Relaxed point defects in VCu3Te4 (P-43m)

Each is one defect in a periodic cell, named by the atoms that it adds and removes. Nearby atoms may have rearranged, and its site needn't be the most stable one. Unless it was free, the lattice is the bulk crystal's, which may come from another functional.

One Cu vacancy (Cu23Te32V8), relaxed in r2SCAN+rVV10:
63
Lattice="11.6903 0 0 0 11.6903 0 0 0 11.6903" pbc="T T T"
V 5.876 0 0
Cu 8.768 0 0
V 11.659 0 0
Cu 0.006 2.896 0.023
Cu 2.923 5.845 0
V 5.848 5.845 0
Cu 8.768 5.845 0
V 11.688 5.845 0
Cu 5.84 8.794 0.023
Te 1.529 1.393 1.393
Te 4.316 10.297 1.393
Te 7.341 1.493 1.493
Te 4.371 4.357 1.47
Te 10.215 4.366 1.484
Te 1.475 7.333 1.47
Te 7.32 7.325 1.484
Te 10.194 10.198 1.493
Cu 0.006 0.023 2.896
Cu 0.006 5.848 2.921
Cu 5.839 5.842 2.921
Cu 5.84 11.667 2.896
Te 4.371 1.47 4.357
Te 10.215 1.484 4.366
Te 1.484 4.362 4.362
Te 7.322 4.366 4.366
Te 4.361 7.329 4.362
Te 10.213 7.324 4.366
Te 1.475 10.22 4.357
Te 7.32 10.206 4.366
Cu 2.923 0 5.845
V 5.848 0 5.845
Cu 8.768 0 5.845
V 11.688 0 5.845
Cu 0.006 2.921 5.848
Cu 5.839 2.921 5.842
V 0.007 5.845 5.845
Cu 2.923 5.845 5.845
V 5.838 5.845 5.845
Cu 8.768 5.845 5.845
Cu 0.006 8.769 5.842
Cu 5.839 8.769 5.848
Te 1.475 1.47 7.333
Te 7.32 1.484 7.325
Te 4.361 4.362 7.329
Te 10.213 4.366 7.324
Te 1.484 7.329 7.329
Te 7.322 7.324 7.324
Te 4.371 10.22 7.333
Te 10.215 10.206 7.325
Cu 5.84 0.023 8.794
Cu 0.006 5.842 8.769
Cu 5.839 5.848 8.769
Cu 0.006 11.667 8.794
Te 10.194 1.493 10.198
Te 1.475 4.357 10.22
Te 7.32 4.366 10.206
Te 4.371 7.333 10.22
Te 10.215 7.325 10.206
Te 7.341 10.198 10.198
Te 4.316 1.393 10.297
Te 1.529 10.297 10.297
Cu 5.84 2.896 11.667
Cu 0.006 8.794 11.667
